Relaxed structures from a DFT study of these cases:
- bis(tert-butylimido)bis(dimethylamido)molybdenum adsorbed on a full inhibitor layer of 3-hexyne (bound by hexyne → C6H9* + ½ H2; 3.3 per nm²) on bare Mo(110)
- the reaction Mo(NtBu)2(NMe2)2 → Mo(NtBu)2(NMe2)* + NMe2* (Mo(NtBu)2(NMe2)2 = bis(tert-butylimido)bis(dimethylamido)molybdenum) at a full inhibitor layer of 3-hexyne (bound by hexyne → C6H9* + ½ H2; 3.3 per nm²) on bare Mo(110)
- the reaction Mo(NtBu)2(NMe2)2 → Mo(NtBu)(NMe2)2* + NtBu* (Mo(NtBu)2(NMe2)2 = bis(tert-butylimido)bis(dimethylamido)molybdenum) at a full inhibitor layer of 3-hexyne (bound by hexyne → C6H9* + ½ H2; 3.3 per nm²) on bare Mo(110)
- bis(tert-butylimido)bis(dimethylamido)molybdenum adsorbed on a full inhibitor layer of 3-hexyne (bound by hexyne → C6H9* + ½ H2; 3.3 per nm²), less one molecule per cell, on bare Mo(110)
- the reaction Mo(NtBu)2(NMe2)2 → Mo(NtBu)2(NMe2)* + NMe2* (Mo(NtBu)2(NMe2)2 = bis(tert-butylimido)bis(dimethylamido)molybdenum) at a full inhibitor layer of 3-hexyne (bound by hexyne → C6H9* + ½ H2; 3.3 per nm²), less one molecule per cell, on bare Mo(110)
- the reaction Mo(NtBu)2(NMe2)2 → Mo(NtBu)(NMe2)2* + NtBu* (Mo(NtBu)2(NMe2)2 = bis(tert-butylimido)bis(dimethylamido)molybdenum) at a full inhibitor layer of 3-hexyne (bound by hexyne → C6H9* + ½ H2; 3.3 per nm²), less one molecule per cell, on bare Mo(110)

They can include metastable forms and reference structures, such as a clean host or a free molecule. Learned potentials proposed many of the starting structures, and made any amorphous part.

A slab (C42H75Mo89N4), relaxed in r2SCAN+rVV10 with the first 44 atoms held:
210
Lattice="12.9631 0 0 -6.1003 11.8623 0 0 0 30" pbc="T T F"
Mo 6.482 0 6
Mo 9.15 0.539 6
Mo 11.819 1.078 6
Mo 1.525 1.618 6
Mo 4.194 2.157 6
Mo 6.863 2.696 6
Mo 9.532 3.235 6
Mo -0.762 3.774 6
Mo 1.906 4.314 6
Mo 4.575 4.853 6
Mo 7.244 5.392 6
Mo -3.05 5.931 6
Mo -0.381 6.47 6
Mo 2.288 7.01 6
Mo 4.957 7.549 6
Mo 7.625 8.088 6
Mo -2.669 8.627 6
Mo 0 9.166 6
Mo 2.669 9.706 6
Mo 5.338 10.245 6
Mo -4.957 10.784 6
Mo -2.288 11.323 6
Mo 0 0 8.223
Mo 2.669 0.539 8.223
Mo 5.338 1.078 8.223
Mo 8.007 1.618 8.223
Mo 10.676 2.157 8.223
Mo 0.381 2.696 8.223
Mo 3.05 3.235 8.223
Mo 5.719 3.774 8.223
Mo 8.388 4.314 8.223
Mo -1.906 4.853 8.223
Mo 0.763 5.392 8.223
Mo 3.431 5.931 8.223
Mo 6.1 6.47 8.223
Mo 8.769 7.01 8.223
Mo -1.525 7.549 8.223
Mo 1.144 8.088 8.223
Mo 3.813 8.627 8.223
Mo 6.482 9.166 8.223
Mo -3.813 9.706 8.223
Mo -1.144 10.245 8.223
Mo 1.525 10.784 8.223
Mo 4.194 11.323 8.223
Mo 11.823 1.061 10.41
Mo 6.864 2.702 10.416
Mo 1.899 4.332 10.424
Mo -0.386 6.459 10.446
Mo 7.626 8.061 10.437
Mo -2.706 8.643 10.399
Mo 0.04 9.189 10.431
Mo 6.493 0.011 10.464
Mo 9.142 0.515 10.45
Mo 1.518 1.621 10.483
Mo 4.187 2.164 10.454
Mo 9.531 3.228 10.469
Mo -0.746 3.763 10.465
Mo 4.564 4.857 10.476
Mo 7.236 5.406 10.473
Mo 9.911 5.923 10.477
Mo 2.27 7.011 10.465
Mo 4.95 7.546 10.488
Mo 2.685 9.703 10.467
Mo 5.354 10.248 10.487
Mo -4.958 10.786 10.494
Mo -2.284 11.357 10.451
Mo -1.53 7.688 12.482
Mo -3.853 9.679 12.535
Mo -1.226 10.181 12.547
Mo 10.717 2.148 12.609
Mo 0.382 2.693 12.588
Mo 5.736 3.75 12.619
Mo 8.395 4.247 12.643
Mo 1.225 8.127 12.646
Mo 6.494 9.108 12.64
Mo 4.221 11.291 12.63
Mo 0.086 0.02 12.734
Mo 2.79 0.501 12.73
Mo 5.405 1.141 12.657
Mo 8.049 1.589 12.656
Mo 3.035 3.196 12.656
Mo 0.651 5.492 12.694
Mo 3.463 5.919 12.654
Mo 6.126 6.432 12.665
Mo 8.819 6.966 12.683
Mo 3.794 8.641 12.665
Mo -1.964 4.805 12.779
Mo 1.417 10.779 12.813
C -0.939 6.32 14.031
C 9.095 2.693 14.13
C -2.367 6.518 14.092
C 5.74 10.811 14.147
C 4.056 4.347 14.152
C 5.1 5.305 14.223
C 4.867 9.698 14.216
C -0.266 11.431 14.153
C -1.67 11.672 14.165
C 10.128 3.627 14.336
C 0.377 6.64 14.589
H 0.558 7.76 14.565
C 8.344 1.744 14.901
C 3.501 3.23 14.875
H 8.708 7.216 14.897
C 0.75 10.826 14.97
C 6.712 11.423 14.996
H 2.587 0.295 15.16
H 4.269 2.548 15.231
H 8.962 0.954 15.328
H 1.475 3.824 15.286
C -3.271 6.814 15.264
H 1.517 11.52 15.298
H 12.558 0.544 15.379
H 6.7 3.046 15.387
H 6.253 6.699 15.381
H 3.55 8.493 15.399
C -2.558 11.642 15.391
C 5.692 5.764 15.548
H 7.942 9.705 15.486
H -0.605 2.586 15.63
C 4.383 9.194 15.565
H -2.853 10.605 15.561
H -2.406 8.732 15.693
H -0.388 9.149 15.719
C 7.248 2.208 15.826
C 2.281 3.26 15.756
C 10.58 3.792 15.787
H 9.411 5.895 15.781
H 1.915 2.243 15.929
H -1.827 4.721 15.912
H 6.448 5.034 15.861
H 6.53 1.412 16.032
C 0.789 6.195 15.975
H 5.179 8.603 16.034
C 0.471 9.758 15.995
C 7.445 10.547 15.983
H 3.167 10.91 16.014
H 1.873 6.112 16.07
H 1.333 9.096 16.118
H 10.935 1.684 16.168
C 11.459 2.639 16.25
H 0.356 5.223 16.214
C -2.701 7.832 16.236
H 3.902 6.669 16.349
H 9.693 3.847 16.431
C 3.922 10.3 16.505
H -4.771 11.103 16.549
C 4.09 0.332 16.705
H 4.278 1.403 16.672
H 2.478 3.711 16.739
C 4.673 5.965 16.66
H 0.44 6.905 16.736
H -1.812 7.429 16.727
H 6.749 10.119 16.716
H 7.656 2.534 16.792
H 4.749 10.955 16.785
H 4.184 5.025 16.912
H -3.428 8.106 17.001
H 0.272 10.191 16.984
H -1.079 11.698 16.973
H -1.196 2.775 17.29
H 3.485 9.887 17.417
H 3.369 0.148 17.506
H 5.147 6.348 17.568
H 5.294 3.272 17.76
H 7.443 4.482 18.048
H 7.31 7.731 18.105
H 2.743 7.368 18.29
H 1.873 4.979 18.399
H 5.094 8.789 18.709
H 8.18 9.162 18.694
C 5.177 3.217 18.853
H 1.218 7.927 19.002
C 7.761 8.195 18.987
H 4.117 3.301 19.093
C 7.33 4.248 19.119
H 0.365 5.532 19.144
H 5.527 2.221 19.163
C 2.226 7.57 19.23
H 7.776 3.258 19.288
C 1.388 5.206 19.35
H 8.571 7.554 19.338
H 5.953 10.241 19.255
N 5.934 4.262 19.508
C 5.573 9.264 19.566
H 7.898 4.981 19.69
H 2.764 8.357 19.758
H 1.354 4.295 19.95
C 2.165 6.303 20.088
C 6.706 8.38 20.086
H 4.82 9.412 20.343
N 3.488 5.806 20.358
N 6.204 7.084 20.447
Mo 5.207 5.657 20.693
H 7.739 10.006 21.088
H 0.472 6.987 21.263
C 7.349 9.013 21.325
C 1.485 6.613 21.428
H 8.172 8.394 21.686
H 1.429 5.714 22.043
H 2.054 7.368 21.973
H 6.612 9.109 22.124
H 3.562 4.136 22.645
N 5.384 5.171 22.591
H 7.194 6.176 22.904
C 4.408 4.363 23.291
C 6.488 5.549 23.446
H 4.847 3.413 23.628
H 7.024 4.664 23.818
H 4.033 4.887 24.183
H 6.13 6.107 24.324

A slab (C42H75Mo89N4), relaxed in r2SCAN+rVV10 with the first 44 atoms held:
210
Lattice="12.9631 0 0 -6.1003 11.8623 0 0 0 30" pbc="T T F"
Mo 6.482 0 6
Mo 9.15 0.539 6
Mo 11.819 1.078 6
Mo 1.525 1.618 6
Mo 4.194 2.157 6
Mo 6.863 2.696 6
Mo 9.532 3.235 6
Mo -0.762 3.774 6
Mo 1.906 4.314 6
Mo 4.575 4.853 6
Mo 7.244 5.392 6
Mo -3.05 5.931 6
Mo -0.381 6.47 6
Mo 2.288 7.01 6
Mo 4.957 7.549 6
Mo 7.625 8.088 6
Mo -2.669 8.627 6
Mo 0 9.166 6
Mo 2.669 9.706 6
Mo 5.338 10.245 6
Mo -4.957 10.784 6
Mo -2.288 11.323 6
Mo 0 0 8.223
Mo 2.669 0.539 8.223
Mo 5.338 1.078 8.223
Mo 8.007 1.618 8.223
Mo 10.676 2.157 8.223
Mo 0.381 2.696 8.223
Mo 3.05 3.235 8.223
Mo 5.719 3.774 8.223
Mo 8.388 4.314 8.223
Mo -1.906 4.853 8.223
Mo 0.763 5.392 8.223
Mo 3.431 5.931 8.223
Mo 6.1 6.47 8.223
Mo 8.769 7.01 8.223
Mo -1.525 7.549 8.223
Mo 1.144 8.088 8.223
Mo 3.813 8.627 8.223
Mo 6.482 9.166 8.223
Mo -3.813 9.706 8.223
Mo -1.144 10.245 8.223
Mo 1.525 10.784 8.223
Mo 4.194 11.323 8.223
Mo 9.142 0.516 10.45
Mo 11.823 1.061 10.41
Mo 6.864 2.702 10.416
Mo 1.898 4.332 10.424
Mo -0.387 6.46 10.446
Mo 7.625 8.061 10.437
Mo -2.706 8.643 10.399
Mo 0.039 9.188 10.431
Mo 6.492 0.011 10.465
Mo 1.518 1.621 10.483
Mo 4.188 2.164 10.454
Mo 9.531 3.228 10.469
Mo -0.747 3.763 10.466
Mo 4.563 4.857 10.476
Mo 7.235 5.406 10.474
Mo 9.91 5.924 10.478
Mo 2.27 7.011 10.465
Mo 4.95 7.547 10.488
Mo 2.684 9.704 10.468
Mo 5.354 10.249 10.488
Mo -4.958 10.787 10.494
Mo -2.284 11.357 10.452
Mo -1.531 7.689 12.482
Mo -3.853 9.678 12.535
Mo -1.226 10.181 12.547
Mo 10.716 2.148 12.608
Mo 0.381 2.694 12.588
Mo 5.735 3.751 12.621
Mo 8.394 4.247 12.643
Mo 1.224 8.127 12.646
Mo 6.494 9.107 12.64
Mo 4.222 11.293 12.629
Mo 0.086 0.021 12.734
Mo 2.79 0.502 12.73
Mo 5.404 1.142 12.657
Mo 8.048 1.589 12.657
Mo 3.035 3.197 12.657
Mo 0.651 5.491 12.694
Mo 3.463 5.92 12.654
Mo 6.125 6.432 12.665
Mo 8.819 6.967 12.683
Mo 3.795 8.64 12.665
Mo -1.965 4.805 12.779
Mo 1.416 10.78 12.813
C -0.94 6.321 14.031
C 9.094 2.694 14.131
C -2.368 6.517 14.092
C 5.74 10.813 14.147
C 4.057 4.348 14.152
C 5.098 5.308 14.226
C 4.868 9.7 14.214
C -0.268 11.434 14.153
C -1.673 11.671 14.164
C 10.128 3.626 14.336
C 0.376 6.638 14.59
H 0.56 7.758 14.565
C 8.343 1.746 14.902
C 3.499 3.232 14.876
H 8.708 7.216 14.897
C 0.746 10.827 14.97
C 6.714 11.423 14.997
H 2.584 0.289 15.163
H 4.266 2.548 15.231
H 8.96 0.955 15.33
H 1.476 3.832 15.289
C -3.272 6.812 15.264
H 1.515 11.518 15.297
H 12.563 0.545 15.379
H 6.699 3.049 15.387
H 6.248 6.701 15.388
H 3.545 8.498 15.393
C -2.559 11.64 15.393
H 7.948 9.707 15.488
H -0.603 2.587 15.618
C 5.684 5.768 15.554
C 4.378 9.197 15.562
H -2.849 10.603 15.567
H -2.406 8.728 15.696
H -0.391 9.147 15.71
C 7.247 2.212 15.827
C 2.28 3.265 15.757
C 10.582 3.791 15.787
H 9.409 5.893 15.78
H 1.911 2.249 15.93
H -1.828 4.722 15.912
H 6.435 5.037 15.876
H 6.53 1.416 16.036
C 0.782 6.196 15.979
H 5.171 8.605 16.034
C 0.464 9.76 15.994
C 7.442 10.544 15.985
H 3.172 10.923 15.999
H 1.866 6.111 16.077
H 1.327 9.101 16.125
H 10.942 1.684 16.168
C 11.465 2.64 16.245
H 0.347 5.226 16.219
C -2.701 7.828 16.237
H 3.884 6.674 16.333
H 9.696 3.842 16.432
C 3.917 10.305 16.499
H -4.784 11.098 16.565
C 4.091 0.338 16.703
H 4.276 1.408 16.664
H 2.48 3.714 16.741
C 4.656 5.976 16.656
H 0.433 6.909 16.736
H -1.812 7.423 16.727
H 6.739 10.107 16.706
H 7.656 2.54 16.792
H 4.746 10.953 16.79
H 4.167 5.037 16.914
H -3.427 8.101 17.003
H 0.253 10.193 16.98
H -1.076 11.708 16.971
H -1.181 2.778 17.283
H 3.465 9.895 17.405
H 3.372 0.157 17.507
H 5.121 6.369 17.564
H 5.284 3.327 17.741
H 7.461 4.433 18.145
H 7.261 7.703 18.052
H 2.707 7.366 18.262
H 1.832 4.981 18.408
H 8.154 9.123 18.629
H 5.057 8.759 18.687
C 5.138 3.225 18.827
C 7.728 8.162 18.928
H 4.074 3.318 19.045
H 1.194 7.941 18.985
H 5.463 2.209 19.096
C 7.305 4.18 19.206
H 0.334 5.549 19.161
C 2.202 7.581 19.205
H 5.926 10.215 19.206
H 8.534 7.51 19.27
H 7.718 3.175 19.369
C 1.357 5.222 19.361
N 5.897 4.222 19.55
C 5.55 9.242 19.532
H 2.751 8.371 19.719
H 7.874 4.886 19.81
H 1.325 4.318 19.972
C 6.691 8.362 20.041
C 2.145 6.324 20.079
N 3.47 5.827 20.34
H 4.811 9.398 20.32
N 6.197 7.071 20.432
Mo 5.183 5.66 20.694
H 7.746 9.999 20.997
H 0.465 7.024 21.262
C 7.357 9.013 21.26
C 1.48 6.654 21.421
H 8.183 8.396 21.617
H 2.055 7.418 21.947
H 1.432 5.764 22.051
H 6.633 9.125 22.068
H 3.542 4.135 22.63
N 5.334 5.224 22.607
H 7.108 6.283 22.949
C 4.358 4.408 23.298
C 6.418 5.627 23.477
H 4.813 3.483 23.679
H 6.979 4.755 23.843
H 3.936 4.947 24.16
H 6.033 6.161 24.358

A slab (C36H66Mo89N4), relaxed in r2SCAN+rVV10 with the first 44 atoms held:
195
Lattice="12.9631 0 0 -6.1003 11.8623 0 0 0 30" pbc="T T F"
Mo 6.482 0 6
Mo 9.15 0.539 6
Mo 11.819 1.078 6
Mo 1.525 1.618 6
Mo 4.194 2.157 6
Mo 6.863 2.696 6
Mo 9.532 3.235 6
Mo -0.762 3.774 6
Mo 1.906 4.314 6
Mo 4.575 4.853 6
Mo 7.244 5.392 6
Mo -3.05 5.931 6
Mo -0.381 6.47 6
Mo 2.288 7.01 6
Mo 4.957 7.549 6
Mo 7.625 8.088 6
Mo -2.669 8.627 6
Mo 0 9.166 6
Mo 2.669 9.706 6
Mo 5.338 10.245 6
Mo -4.957 10.784 6
Mo -2.288 11.323 6
Mo 0 0 8.223
Mo 2.669 0.539 8.223
Mo 5.338 1.078 8.223
Mo 8.007 1.618 8.223
Mo 10.676 2.157 8.223
Mo 0.381 2.696 8.223
Mo 3.05 3.235 8.223
Mo 5.719 3.774 8.223
Mo 8.388 4.314 8.223
Mo -1.906 4.853 8.223
Mo 0.763 5.392 8.223
Mo 3.431 5.931 8.223
Mo 6.1 6.47 8.223
Mo 8.769 7.01 8.223
Mo -1.525 7.549 8.223
Mo 1.144 8.088 8.223
Mo 3.813 8.627 8.223
Mo 6.482 9.166 8.223
Mo -3.813 9.706 8.223
Mo -1.144 10.245 8.223
Mo 1.525 10.784 8.223
Mo 4.194 11.323 8.223
Mo 9.156 0.536 10.44
Mo 11.822 1.067 10.401
Mo 6.868 2.705 10.414
Mo 1.898 4.328 10.422
Mo 7.635 8.059 10.442
Mo -2.693 8.651 10.421
Mo 0.023 9.192 10.435
Mo -2.286 11.342 10.433
Mo 6.488 0.002 10.452
Mo 1.522 1.629 10.467
Mo 4.203 2.154 10.463
Mo 9.523 3.231 10.482
Mo -0.758 3.771 10.474
Mo 4.563 4.85 10.477
Mo 7.235 5.4 10.483
Mo 9.908 5.925 10.505
Mo -0.387 6.463 10.464
Mo 2.27 7.009 10.462
Mo 4.951 7.544 10.485
Mo 2.669 9.702 10.474
Mo 5.351 10.245 10.482
Mo -4.955 10.773 10.469
Mo -1.498 7.725 12.498
Mo -3.793 9.753 12.539
Mo 2.675 0.538 12.625
Mo 5.306 1.075 12.58
Mo 7.969 1.517 12.64
Mo 10.699 2.147 12.604
Mo 0.351 2.736 12.596
Mo 5.718 3.754 12.623
Mo 3.454 5.916 12.644
Mo 6.509 9.114 12.62
Mo -1.131 10.26 12.572
Mo 1.511 10.74 12.635
Mo 4.239 11.266 12.631
Mo 0.065 0.035 12.691
Mo 3.018 3.182 12.672
Mo 8.376 4.201 12.682
Mo 0.639 5.495 12.704
Mo 6.134 6.416 12.663
Mo 8.834 6.973 12.689
Mo 1.247 8.132 12.669
Mo 3.83 8.624 12.686
Mo -2.007 4.799 12.825
C -0.937 6.33 14.045
C 9.068 2.55 14.126
C -2.361 6.548 14.107
C 5.833 10.774 14.132
C 4.051 4.303 14.158
C 5.047 5.309 14.204
C 4.927 9.69 14.236
C 10.036 3.558 14.346
C 0.378 6.681 14.59
H 0.534 7.814 14.557
C 8.369 1.519 14.873
C 3.467 3.215 14.909
H 8.715 7.231 14.919
C 6.791 11.49 14.932
H 9.026 0.717 15.206
H 6.149 6.833 15.226
H 5.102 0.398 15.262
H 4.207 2.52 15.307
H 1.438 3.848 15.262
C -3.236 6.906 15.285
H -4.834 9.841 15.321
H -2.166 10.949 15.34
H 12.535 0.558 15.364
H 6.506 2.454 15.453
C 5.541 5.948 15.488
H 3.789 8.39 15.519
H 0.869 10.809 15.528
H -2.441 8.891 15.554
C 4.532 9.192 15.618
H -0.202 9.411 15.586
H -0.705 2.537 15.713
C 2.233 3.298 15.768
C 10.485 3.755 15.794
C -5.223 10.733 15.828
C 7.321 1.879 15.898
H -1.903 4.677 15.889
H 7.236 4.67 15.856
H 9.503 6.016 15.878
H 1.857 2.29 15.969
H 1.913 6.2 16.048
C 0.824 6.275 15.982
H 4.673 6.345 16.027
C -1.593 11.648 15.973
H 5.412 8.738 16.089
H 3.088 10.733 16.08
H -4.372 11.348 16.125
H 10.816 1.653 16.236
C -2.686 8.019 16.164
C 0.269 10.181 16.213
C 11.343 2.606 16.306
H 0.4 5.31 16.257
H 6.904 0.988 16.368
H 9.596 3.856 16.428
C 6.363 5.047 16.394
H 3.808 0.442 16.492
C 3.98 10.284 16.522
H 7.747 2.492 16.704
H 2.42 3.789 16.734
H 5.779 4.189 16.732
H 0.491 7.008 16.728
H -1.774 7.694 16.672
H 4.717 11.075 16.677
H 7.242 10.397 16.751
H -3.411 8.323 16.92
H 0.948 9.694 16.917
N -0.732 10.965 16.895
H 6.706 5.596 17.275
H -1.338 2.766 17.351
H 3.701 9.878 17.497
H 4.19 2.621 18.021
H 1.924 1.44 18.159
H 8.969 0.249 18.27
H 8.029 1.622 18.864
Mo -0.877 10.913 18.862
C 4.202 2.683 19.111
C 8.69 0.807 19.165
C 1.976 1.515 19.246
N 4.038 0.278 19.252
H -0.885 7.175 19.285
H -3.233 7.955 19.255
H 5.242 2.667 19.443
H 3.749 3.631 19.411
N -1.529 9.169 19.502
H -3.56 9.686 19.462
N 0.736 11.158 19.523
H 9.593 1.232 19.61
H 1.484 2.441 19.553
H 1.433 0.671 19.676
C 3.437 1.5 19.716
H 0.391 8.343 19.679
C -2.917 8.866 19.781
H 3.136 10.041 19.783
C -0.649 8.078 19.867
C 1.872 11.76 20.169
C 2.809 10.639 20.634
H -0.756 7.821 20.931
H -3.075 8.697 20.857
H 6.85 1.525 21.044
H 3.691 11.056 21.126
C 3.495 1.547 21.245
H 2.295 9.983 21.339
C 7.51 0.722 21.375
H 4.529 1.509 21.588
H 3.034 2.466 21.614
H 2.961 0.695 21.669
H 8.366 1.166 21.889
H 6.963 0.093 22.079

A slab (C36H66Mo89N4), relaxed in r2SCAN+rVV10 with the first 44 atoms held:
195
Lattice="12.9631 0 0 -6.1003 11.8623 0 0 0 30" pbc="T T F"
Mo 6.482 0 6
Mo 9.15 0.539 6
Mo 11.819 1.078 6
Mo 1.525 1.618 6
Mo 4.194 2.157 6
Mo 6.863 2.696 6
Mo 9.532 3.235 6
Mo -0.762 3.774 6
Mo 1.906 4.314 6
Mo 4.575 4.853 6
Mo 7.244 5.392 6
Mo -3.05 5.931 6
Mo -0.381 6.47 6
Mo 2.288 7.01 6
Mo 4.957 7.549 6
Mo 7.625 8.088 6
Mo -2.669 8.627 6
Mo 0 9.166 6
Mo 2.669 9.706 6
Mo 5.338 10.245 6
Mo -4.957 10.784 6
Mo -2.288 11.323 6
Mo 0 0 8.223
Mo 2.669 0.539 8.223
Mo 5.338 1.078 8.223
Mo 8.007 1.618 8.223
Mo 10.676 2.157 8.223
Mo 0.381 2.696 8.223
Mo 3.05 3.235 8.223
Mo 5.719 3.774 8.223
Mo 8.388 4.314 8.223
Mo -1.906 4.853 8.223
Mo 0.763 5.392 8.223
Mo 3.431 5.931 8.223
Mo 6.1 6.47 8.223
Mo 8.769 7.01 8.223
Mo -1.525 7.549 8.223
Mo 1.144 8.088 8.223
Mo 3.813 8.627 8.223
Mo 6.482 9.166 8.223
Mo -3.813 9.706 8.223
Mo -1.144 10.245 8.223
Mo 1.525 10.784 8.223
Mo 4.194 11.323 8.223
Mo 9.159 0.534 10.438
Mo 11.819 1.067 10.402
Mo 6.87 2.697 10.417
Mo 1.899 4.331 10.421
Mo 7.634 8.057 10.441
Mo -2.692 8.652 10.423
Mo 0.024 9.192 10.434
Mo -2.286 11.342 10.432
Mo 6.488 0 10.453
Mo 1.52 1.63 10.464
Mo 4.2 2.153 10.46
Mo 9.524 3.227 10.482
Mo -0.759 3.769 10.476
Mo 4.564 4.85 10.477
Mo 7.234 5.4 10.476
Mo 9.91 5.927 10.501
Mo -0.385 6.464 10.462
Mo 2.275 7.01 10.47
Mo 4.951 7.545 10.488
Mo 2.671 9.704 10.477
Mo 5.351 10.244 10.482
Mo -4.955 10.772 10.467
Mo -1.494 7.727 12.496
Mo -3.791 9.755 12.536
Mo 2.671 0.543 12.618
Mo 5.302 1.077 12.582
Mo 10.681 2.143 12.617
Mo 0.348 2.738 12.592
Mo 5.713 3.753 12.609
Mo 6.509 9.109 12.617
Mo -1.134 10.261 12.579
Mo 1.513 10.737 12.627
Mo 4.239 11.268 12.639
Mo 0.062 0.036 12.683
Mo 7.955 1.526 12.653
Mo 3.02 3.186 12.662
Mo 8.372 4.22 12.663
Mo 0.64 5.496 12.699
Mo 3.468 5.918 12.666
Mo 6.129 6.41 12.668
Mo 8.832 6.973 12.689
Mo 1.247 8.128 12.672
Mo 3.834 8.625 12.692
Mo -2.007 4.798 12.817
C -0.941 6.322 14.037
C 9.038 2.59 14.129
C -2.363 6.55 14.1
C 5.857 10.767 14.13
C 4.047 4.298 14.167
C 5.089 5.259 14.235
C 4.943 9.691 14.237
C 10.028 3.579 14.34
C 0.37 6.662 14.595
H 0.529 7.791 14.578
C 8.237 1.667 14.906
C 3.463 3.19 14.894
H 8.742 7.29 14.925
C 6.824 11.486 14.918
H 5.212 0.361 15.158
H 1.414 3.795 15.195
H -1.957 10.825 15.242
H 8.799 0.828 15.316
H 4.201 2.5 15.304
H 6.453 2.821 15.341
C -3.224 6.916 15.285
H -4.769 9.85 15.254
H 12.563 0.541 15.375
H 6.24 6.653 15.393
H 3.737 8.45 15.506
H 1.074 10.921 15.544
C 5.722 5.694 15.55
H -2.326 8.854 15.586
C 4.551 9.18 15.613
H 0.102 9.447 15.616
H -0.727 2.527 15.689
C 2.199 3.239 15.713
C 10.478 3.765 15.79
H 6.515 4.979 15.797
C -5.161 10.728 15.783
H 1.83 2.222 15.878
C 7.192 2.204 15.86
H -1.9 4.68 15.893
H 9.482 6.025 15.862
C -1.459 11.588 15.871
H 1.887 6.106 16.043
C 0.804 6.22 15.98
H 5.4 8.63 16.037
H 3.299 10.859 16.133
H -4.312 11.349 16.074
H 10.783 1.652 16.194
H 0.349 5.263 16.239
C -2.624 7.99 16.182
C 0.494 10.272 16.227
H 3.87 0.338 16.339
C 11.321 2.598 16.284
H 6.67 1.393 16.373
H 9.591 3.868 16.427
H 3.948 6.511 16.493
H 7.646 2.83 16.642
C 4.12 10.285 16.567
H 2.343 3.711 16.697
C 4.754 5.813 16.72
H 0.495 6.951 16.738
H -1.735 7.611 16.693
H 7.329 10.367 16.709
N -0.584 11.007 16.844
H 4.941 10.975 16.769
H 4.307 4.844 16.946
H -3.337 8.323 16.938
H 1.177 9.862 16.974
H -1.359 2.735 17.331
H 3.778 9.869 17.518
H 5.27 6.168 17.615
H 4.17 2.589 17.883
H 1.899 1.414 18.092
H 9.029 0.334 18.2
H 8.089 1.742 18.708
Mo -0.789 10.974 18.806
C 4.191 2.678 18.972
C 8.747 0.945 19.059
N 4.048 0.275 19.155
C 1.976 1.5 19.177
H 5.235 2.682 19.291
H 3.731 3.629 19.253
H -0.631 7.226 19.315
H -2.993 7.889 19.316
N -1.351 9.2 19.447
H 9.649 1.394 19.481
H 1.485 2.426 19.486
H -3.407 9.609 19.454
N 0.788 11.329 19.496
H 1.449 0.657 19.627
C 3.447 1.501 19.612
H 0.611 8.465 19.584
C -0.408 8.17 19.833
C -2.712 8.841 19.788
H 3.179 10.213 19.808
C 8.026 0.093 20.111
C 2.859 10.855 20.63
H 6.918 1.774 20.906
H -0.455 7.971 20.915
H -2.827 8.712 20.875
C 3.54 1.576 21.139
H 3.745 11.29 21.097
C 7.57 0.98 21.274
H 2.342 10.238 21.368
H 4.584 1.549 21.455
H 3.085 2.499 21.503
H 3.021 0.729 21.591
H 8.431 1.439 21.766
H 7.019 0.391 22.008
